Relaxed structures: Pm-3n Nb3Sn(111) on R-3m Sb2Te2Se(0001)

1 cell of Nb3Sn(111) on 3 of Sb2Te2Se(0001), with [1-10] along [10-10]; the film is strained by −2.8% and −2.8% in the plane and +3.0% along its normal. The learned potential PET-MAD placed the film on the substrate, for up to three pairs of terminations. DFT then relaxed up to 6 Å on each side of the interface, with the rest of the substrate held and the rest of the film rigid, and the same atoms of each slab alone.

The interface (24 Nb, 18 Sb, 9 Se, 8 Sn and 18 Te atoms), relaxed in r2SCAN+rVV10:
77
Lattice="0 7.273 0 -6.2986 -3.6365 0 0 0 56" pbc="T T F"
Te -4.194 -0.001 7.252
Te -6.294 3.635 7.252
Te -2.095 3.635 7.252
Sb -6.295 1.214 8.975
Sb -2.096 1.213 8.975
Sb -4.195 4.85 8.975
Se -6.293 -1.21 10.772
Se -4.193 2.427 10.772
Se -2.094 6.063 10.772
Sb -4.199 0 12.565
Sb 0 0 12.565
Sb -2.099 3.636 12.565
Te -4.199 -2.424 14.3
Te -2.099 1.212 14.3
Te 0 4.849 14.3
Te -2.099 -1.212 17.409
Te -4.199 2.424 17.409
Te 0 2.424 17.409
Sb -4.199 0 19.143
Sb 0 0 19.143
Sb -2.099 3.636 19.143
Se -4.199 -2.424 20.924
Se -2.099 1.212 20.924
Se 0 4.849 20.924
Sb -2.099 -1.212 22.706
Sb -4.199 2.424 22.706
Sb 0 2.424 22.706
Te -4.199 0 24.44
Te 0 0 24.44
Te -2.099 3.636 24.44
Te -4.199 -2.424 27.549
Te -2.099 1.212 27.549
Te 0 4.849 27.549
Sb -2.099 -1.212 29.284
Sb -4.199 2.424 29.284
Sb 0 2.424 29.284
Se -6.272 3.58 31
Se -2.032 3.599 31.04
Se -4.16 0.055 31.126
Sb -2.754 1.627 32.631
Sb -4.769 3.683 33.146
Sb -0.395 5.529 34.509
Te -3.937 0.57 35.714
Te -0.397 1.24 35.777
Te -2.732 3.962 35.778
Nb -1.855 -0.876 36.936
Nb -0.146 3.778 36.935
Nb -5.052 2.891 36.955
Sn -4.452 -1.709 38.017
Nb -0.848 1.028 38.605
Nb -3.882 1.08 38.577
Nb -2.316 3.677 38.604
Sn -0.26 5.562 39.305
Nb -6.061 -0.783 40.156
Nb -2.854 -0.792 40.161
Nb -4.461 3.708 40.152
Sn -2.361 1.921 40.955
Nb -0.266 0.071 41.706
Nb -5.011 1.034 41.699
Nb -1.809 4.662 41.697
Sn -4.459 -1.714 42.496
Nb -2.36 0.139 43.282
Nb -3.901 2.814 43.282
Nb -0.816 2.813 43.281
Sn -0.26 5.556 44.066
Nb -5.998 -2.627 44.877
Nb -4.475 0.072 44.875
Nb -2.903 4.68 44.878
Sn -2.357 1.922 45.535
Nb -1.787 -0.748 46.44
Nb -4.96 2.759 46.441
Nb -0.332 3.756 46.441
Sn -4.459 -1.717 47.211
Nb -3.792 1.005 47.868
Nb -0.848 1.142 47.873
Nb -2.437 3.62 47.872
Sn -0.261 5.563 48.789

The strained slab of Pm-3n Nb3Sn(111) alone (24 Nb and 8 Sn atoms), relaxed in r2SCAN+rVV10:
32
Lattice="0 7.273 0 -6.2986 -3.6365 0 0 0 25.6" pbc="T T F"
Nb -5.213 2.856 6.997
Nb -0.091 3.926 7
Nb -1.726 6.227 6.996
Sn -4.443 -1.725 7.501
Nb -0.824 0.934 8.381
Nb -3.947 1.088 8.376
Nb -2.26 3.72 8.384
Sn -0.244 5.551 9.339
Nb -5.994 -0.822 9.889
Nb -2.893 -0.838 9.892
Nb -4.449 3.757 9.894
Sn -2.345 1.911 10.736
Nb -4.973 0.988 11.547
Nb -1.831 4.65 11.542
Nb -0.234 0.1 11.552
Sn -4.448 -1.725 12.295
Nb -2.348 0.128 13.081
Nb -3.89 2.803 13.081
Nb -0.804 2.802 13.08
Sn -0.248 5.546 13.866
Nb -5.986 -2.637 14.676
Nb -4.464 0.061 14.675
Nb -2.892 4.669 14.677
Sn -2.346 1.911 15.334
Nb -1.776 -0.759 16.239
Nb -4.948 2.748 16.241
Nb -0.32 3.745 16.24
Sn -4.448 -1.728 17.01
Nb -3.781 0.994 17.667
Nb -0.836 1.131 17.672
Nb -2.425 3.609 17.671
Sn -0.249 5.552 18.589

The interface (24 Nb, 18 Sb, 9 Se, 8 Sn and 18 Te atoms), relaxed in r2SCAN+rVV10:
77
Lattice="0 7.273 0 -6.2986 -3.6365 0 0 0 56" pbc="T T F"
Te -4.194 -0.001 7.542
Te -6.294 3.635 7.542
Te -2.095 3.635 7.542
Sb -6.295 1.214 9.266
Sb -2.096 1.213 9.266
Sb -4.195 4.85 9.266
Se -6.293 -1.21 11.062
Se -4.193 2.427 11.062
Se -2.094 6.063 11.062
Sb -4.199 0 12.856
Sb 0 0 12.856
Sb -2.099 3.636 12.856
Te -4.199 -2.424 14.591
Te -2.099 1.212 14.591
Te 0 4.849 14.591
Te -2.099 -1.212 17.7
Te -4.199 2.424 17.7
Te 0 2.424 17.7
Sb -4.199 0 19.434
Sb 0 0 19.434
Sb -2.099 3.636 19.434
Se -4.199 -2.424 21.215
Se -2.099 1.212 21.215
Se 0 4.849 21.215
Sb -2.099 -1.212 22.997
Sb -4.199 2.424 22.997
Sb 0 2.424 22.997
Te -4.199 0 24.731
Te 0 0 24.731
Te -2.099 3.636 24.731
Te -4.199 -2.424 27.84
Te -2.099 1.212 27.84
Te 0 4.849 27.84
Sb -2.099 -1.212 29.575
Sb -4.199 2.424 29.575
Sb 0 2.424 29.575
Se -6.296 3.635 31.245
Se -2.1 3.633 31.436
Se -4.201 0.002 31.485
Sb -4.212 -2.4 33.173
Sb -6.279 1.21 33.176
Sb -2.116 1.196 33.173
Te -2.173 -1.227 34.961
Te -6.287 -1.145 34.96
Te -4.157 2.382 34.959
Sn -0.004 7.268 37.098
Nb -2.837 -0.964 37.74
Nb -5.713 -0.709 37.739
Nb -4.06 1.655 37.734
Sn -2.102 3.628 38.471
Nb -4.757 -2.662 39.298
Nb -1.622 0.838 39.303
Nb -6.22 1.811 39.301
Sn -4.2 -0.005 40.158
Nb -3.656 2.732 40.823
Nb -0.541 2.735 40.82
Nb -2.106 5.426 40.822
Sn -0.001 7.268 41.634
Nb -4.181 -1.818 42.423
Nb -5.781 0.886 42.424
Nb -2.638 0.922 42.423
Sn -2.1 3.632 43.206
Nb -1.567 6.363 43.949
Nb -0.002 1.806 43.953
Nb -4.731 2.728 43.95
Sn -4.197 -0.005 44.761
Nb -2.132 1.863 45.615
Nb -3.615 4.545 45.611
Nb -0.547 4.486 45.609
Sn 0 7.265 46.142
Nb -5.723 -0.976 47.136
Nb -2.598 -0.839 47.138
Nb -4.274 1.801 47.137
Sn -2.098 3.635 48.053
Nb -1.376 0.878 48.49
Nb -4.85 4.386 48.492
Nb -0.068 5.637 48.494

The strained slab of Pm-3n Nb3Sn(111) alone (24 Nb and 8 Sn atoms), relaxed in r2SCAN+rVV10:
32
Lattice="0 7.273 0 -6.2986 -3.6365 0 0 0 25.6" pbc="T T F"
Sn 0 7.259 7.1
Nb -2.798 -0.952 7.935
Nb -5.73 -0.764 7.948
Nb -4.095 1.666 7.93
Sn -2.108 3.622 8.586
Nb -4.755 -2.659 9.372
Nb -1.631 0.825 9.373
Nb -6.214 1.799 9.373
Sn -4.2 -0.011 10.289
Nb -3.678 2.727 10.917
Nb -0.536 2.713 10.91
Nb -2.095 5.431 10.912
Sn -0.004 7.262 11.734
Nb -4.184 -1.833 12.525
Nb -5.79 0.886 12.525
Nb -2.631 0.917 12.524
Sn -2.103 3.625 13.299
Nb -0.005 1.798 14.047
Nb -4.734 2.72 14.044
Nb -1.57 6.355 14.043
Sn -4.199 -0.013 14.855
Nb -2.135 1.855 15.709
Nb -3.618 4.538 15.705
Nb -0.55 4.478 15.703
Sn -0.003 7.258 16.236
Nb -5.726 -0.984 17.23
Nb -2.6 -0.846 17.231
Nb -4.277 1.794 17.231
Sn -2.101 3.628 18.147
Nb -1.379 0.87 18.584
Nb -4.853 4.379 18.585
Nb -0.071 5.629 18.588
